Relaxed structures: Fm-3m SrO(100) on I4/mmm Ca4As2O(001)

8 cells of SrO(100) on 5 of Ca4As2O(001), with [010] along [2-10]; the film is strained by −1.6% and −1.6% in the plane and +1.1% along its normal. The learned potential PET-MAD placed the film on the substrate, for up to three pairs of terminations. DFT then relaxed up to 6 Å on each side of the interface, with the rest of the substrate held and the rest of the film rigid, and the same atoms of each slab alone.

The interface (30 As, 60 Ca, 71 O and 56 Sr atoms), relaxed in r2SCAN+rVV10:
217
Lattice="4.5304 9.0607 0 -9.0607 4.5304 0 0 0 51.84" pbc="T T F"
Ca 0.002 0.004 6.512
Ca -4.529 4.535 6.512
Ca 0.001 4.535 6.512
Ca -4.529 9.065 6.512
Ca 0.002 9.065 6.512
As -2.268 2.263 6.917
As -6.798 6.793 6.917
As -2.268 6.793 6.917
As 2.263 6.793 6.917
As -2.268 11.324 6.917
Ca -0.003 2.265 9.032
Ca -6.798 4.53 9.029
O -4.531 4.529 8.982
Ca -2.268 4.53 9.029
O -0.001 4.529 8.982
Ca 2.263 4.53 9.029
Ca -4.533 6.795 9.032
Ca -0.003 6.795 9.032
O -4.531 9.06 8.982
Ca -2.268 9.061 9.029
O -0.001 9.06 8.982
Ca 2.263 9.061 9.029
O 4.53 9.06 8.982
Ca -4.533 11.326 9.032
Ca -0.003 11.326 9.032
As -2.265 2.265 11.13
As -6.796 6.795 11.13
As -2.265 6.795 11.13
As 2.265 6.795 11.13
As -2.265 11.326 11.13
Ca 0 0 11.659
Ca -4.53 4.53 11.659
Ca 0 4.53 11.659
Ca -4.53 9.061 11.659
Ca 0 9.061 11.659
Ca -2.265 2.265 14.075
Ca -6.796 6.795 14.075
Ca -2.265 6.795 14.075
Ca 2.265 6.795 14.075
Ca -2.265 11.326 14.075
As 0 0 14.604
As -4.53 4.53 14.604
As 0 4.53 14.604
As -4.53 9.061 14.604
As 0 9.061 14.604
Ca -4.53 2.265 16.707
O -2.265 2.265 16.707
Ca 0 2.265 16.707
Ca -6.796 4.53 16.707
Ca -2.265 4.53 16.707
Ca 2.265 4.53 16.707
O -6.796 6.795 16.707
Ca -4.53 6.795 16.707
O -2.265 6.795 16.707
Ca 0 6.795 16.707
O 2.265 6.795 16.707
Ca -2.265 9.061 16.707
Ca 2.265 9.061 16.707
Ca -4.53 11.326 16.707
O -2.265 11.326 16.707
As 0 0 18.809
As -4.53 4.53 18.809
As 0 4.53 18.809
As -4.53 9.061 18.809
As 0 9.061 18.809
Ca -2.265 2.265 19.338
Ca -6.796 6.795 19.338
Ca -2.265 6.795 19.338
Ca 2.265 6.795 19.338
Ca -2.265 11.326 19.338
Ca 0 0 21.754
Ca -4.53 4.53 21.754
Ca 0 4.53 21.754
Ca -4.53 9.061 21.754
Ca 0 9.061 21.754
As -2.265 2.265 22.283
As -6.796 6.795 22.283
As -2.265 6.795 22.283
As 2.265 6.795 22.283
As -2.265 11.326 22.283
O 0.014 0.031 24.299
Ca 0.009 2.294 24.31
O -4.552 4.499 24.304
Ca -2.299 4.543 24.309
O -0.034 4.546 24.303
O 0.027 9.04 24.302
Ca 2.291 9.048 24.305
Ca -0.016 11.295 24.305
Ca -6.8 4.532 24.426
Ca 2.22 4.549 24.424
Ca -4.557 6.752 24.425
Ca 0 6.791 24.426
Ca -2.225 9.034 24.402
Ca -4.512 11.368 24.4
O -4.532 9.06 24.465
As -2.282 2.26 26.373
As 2.333 6.835 26.543
As -2.242 11.259 26.54
As -6.837 6.848 26.558
As -2.318 6.77 26.554
Ca -4.512 9.084 26.73
Ca -0.017 0.422 27.095
Ca -4.569 4.073 27.104
Ca -0.467 4.527 27.11
Ca 0.412 9.035 27.089
O -0.097 0.901 29.393
O -4.529 3.58 29.396
O -0.982 4.457 29.401
O 0.87 9.085 29.389
Sr -2.319 2.24 29.524
Sr 1.273 3.283 29.68
Sr -6.848 4.499 29.725
Sr -3.379 5.842 29.677
Sr -0.068 6.775 29.726
Sr 3.254 7.7 29.663
Sr -1.398 10.243 29.661
O 2.172 5.531 30.044
O -2.321 8.018 30.047
Sr -4.608 9.028 30.048
O -3.574 11.307 30.035
O -5.617 6.74 30.057
O -2.327 2.236 32.188
Sr -0.086 1.069 32.284
O 1.034 3.295 32.339
Sr -4.569 3.402 32.281
O -6.86 4.498 32.315
Sr -1.162 4.48 32.282
O -3.386 5.6 32.337
O -0.068 6.771 32.315
O 3.26 7.935 32.338
Sr 1.036 9.057 32.282
O -1.161 10.239 32.335
Sr 2.165 5.625 32.42
Sr -5.715 6.732 32.426
Sr -2.299 7.916 32.422
Sr -3.476 11.328 32.416
O -4.6 9.033 32.452
O -0.065 1.104 34.949
Sr -2.331 2.237 34.949
O -4.596 3.369 34.949
Sr 1.067 3.369 34.949
Sr -6.861 4.502 34.949
O -1.198 4.502 34.949
Sr -3.463 5.634 34.949
O 2.2 5.634 34.949
O -5.728 6.767 34.949
Sr -0.065 6.767 34.949
O -2.33 7.899 34.949
Sr 3.332 7.899 34.949
Sr -4.596 9.032 34.949
O 1.067 9.032 34.949
Sr -1.198 10.165 34.949
O -3.463 11.297 34.949
Sr -0.065 1.104 37.551
O -2.331 2.237 37.551
Sr -4.596 3.369 37.551
O 1.067 3.369 37.551
O -6.861 4.502 37.551
Sr -1.198 4.502 37.551
O -3.463 5.634 37.551
Sr 2.2 5.634 37.551
Sr -5.728 6.767 37.551
O -0.065 6.767 37.551
Sr -2.33 7.899 37.551
O 3.332 7.899 37.551
O -4.596 9.032 37.551
Sr 1.067 9.032 37.551
O -1.198 10.165 37.551
Sr -3.463 11.297 37.551
O -0.065 1.104 40.154
Sr -2.331 2.237 40.154
O -4.596 3.369 40.154
Sr 1.067 3.369 40.154
Sr -6.861 4.502 40.154
O -1.198 4.502 40.154
Sr -3.463 5.634 40.154
O 2.2 5.634 40.154
O -5.728 6.767 40.154
Sr -0.065 6.767 40.154
O -2.33 7.899 40.154
Sr 3.332 7.899 40.154
Sr -4.596 9.032 40.154
O 1.067 9.032 40.154
Sr -1.198 10.165 40.154
O -3.463 11.297 40.154
Sr -0.066 1.105 42.755
O -2.332 2.237 42.752
Sr -4.596 3.37 42.755
O 1.066 3.37 42.752
O -6.862 4.503 42.752
Sr -1.198 4.502 42.755
O -3.465 5.635 42.752
Sr 2.2 5.635 42.755
Sr -5.729 6.767 42.755
O -0.067 6.768 42.752
Sr -2.331 7.9 42.755
O 3.331 7.9 42.752
O -4.597 9.033 42.752
Sr 1.067 9.033 42.755
O -1.199 10.165 42.752
Sr -3.464 11.298 42.755
O -0.066 1.1 45.255
Sr -2.331 2.235 45.334
O -4.597 3.365 45.255
Sr 1.067 3.368 45.334
Sr -6.862 4.5 45.334
O -1.199 4.497 45.255
Sr -3.464 5.633 45.334
O 2.199 5.63 45.255
O -5.729 6.763 45.255
Sr -0.066 6.766 45.334
O -2.331 7.895 45.255
Sr 3.332 7.898 45.334
Sr -4.596 9.031 45.334
O 1.066 9.028 45.255
Sr -1.199 10.163 45.334
O -3.464 11.293 45.255

The strained slab of Fm-3m SrO(100) alone (56 O and 56 Sr atoms), relaxed in r2SCAN+rVV10:
112
Lattice="4.5304 9.0607 0 -9.0607 4.5304 0 0 0 28.8" pbc="T T F"
Sr -2.35 2.229 6.636
Sr 1.048 3.361 6.636
Sr -6.88 4.494 6.636
Sr -3.482 5.627 6.636
Sr -0.084 6.759 6.636
Sr 3.313 7.892 6.636
Sr -4.615 9.024 6.636
Sr -1.217 10.157 6.636
O -0.084 1.095 6.7
O -4.615 3.361 6.7
O -1.217 4.493 6.7
O 2.181 5.626 6.7
O -5.747 6.758 6.7
O -2.349 7.891 6.7
O 1.048 9.024 6.7
O -3.482 11.289 6.7
Sr -0.084 1.097 9.207
O -2.35 2.229 9.181
Sr -4.615 3.362 9.207
O 1.048 3.362 9.181
O -6.88 4.494 9.181
Sr -1.217 4.495 9.207
O -3.482 5.627 9.181
Sr 2.181 5.627 9.207
Sr -5.747 6.76 9.207
O -0.084 6.76 9.181
Sr -2.349 7.892 9.207
O 3.313 7.892 9.181
O -4.615 9.025 9.181
Sr 1.048 9.025 9.207
O -1.217 10.157 9.181
Sr -3.482 11.29 9.207
O -0.084 1.097 11.797
Sr -2.349 2.23 11.797
O -4.614 3.363 11.797
Sr 1.049 3.362 11.797
Sr -6.879 4.495 11.797
O -1.216 4.495 11.797
Sr -3.481 5.628 11.797
O 2.182 5.628 11.797
O -5.747 6.76 11.797
Sr -0.084 6.76 11.797
O -2.349 7.893 11.797
Sr 3.314 7.893 11.797
Sr -4.614 9.025 11.797
O 1.049 9.025 11.797
Sr -1.216 10.158 11.797
O -3.481 11.291 11.797
Sr -0.084 1.097 14.4
O -2.349 2.23 14.4
Sr -4.614 3.363 14.4
O 1.049 3.362 14.4
O -6.879 4.495 14.4
Sr -1.216 4.495 14.4
O -3.481 5.628 14.4
Sr 2.182 5.628 14.4
Sr -5.747 6.76 14.4
O -0.084 6.76 14.4
Sr -2.349 7.893 14.4
O 3.314 7.893 14.4
O -4.614 9.025 14.4
Sr 1.049 9.025 14.4
O -1.216 10.158 14.4
Sr -3.481 11.291 14.4
O -0.084 1.097 17.003
Sr -2.349 2.23 17.003
O -4.614 3.363 17.003
Sr 1.049 3.362 17.003
Sr -6.879 4.495 17.003
O -1.216 4.495 17.003
Sr -3.481 5.628 17.003
O 2.182 5.628 17.003
O -5.747 6.76 17.003
Sr -0.084 6.76 17.003
O -2.349 7.893 17.003
Sr 3.314 7.893 17.003
Sr -4.614 9.025 17.003
O 1.049 9.025 17.003
Sr -1.216 10.158 17.003
O -3.481 11.291 17.003
Sr -0.084 1.098 19.604
O -2.35 2.231 19.6
Sr -4.614 3.363 19.604
O 1.048 3.363 19.6
O -6.881 4.496 19.6
Sr -1.217 4.496 19.604
O -3.483 5.628 19.6
Sr 2.181 5.628 19.604
Sr -5.747 6.761 19.604
O -0.085 6.761 19.6
Sr -2.349 7.893 19.604
O 3.313 7.894 19.6
O -4.615 9.026 19.6
Sr 1.049 9.026 19.604
O -1.218 10.159 19.6
Sr -3.482 11.291 19.604
O -0.085 1.093 22.104
O -4.615 3.358 22.104
O -1.217 4.491 22.104
O 2.181 5.623 22.104
O -5.748 6.756 22.104
O -2.35 7.888 22.104
O 1.048 9.021 22.104
O -3.482 11.286 22.104
Sr -2.35 2.228 22.182
Sr 1.048 3.361 22.182
Sr -6.88 4.494 22.182
Sr -3.482 5.626 22.182
Sr -0.084 6.759 22.182
Sr 3.313 7.891 22.182
Sr -4.615 9.024 22.182
Sr -1.217 10.157 22.182
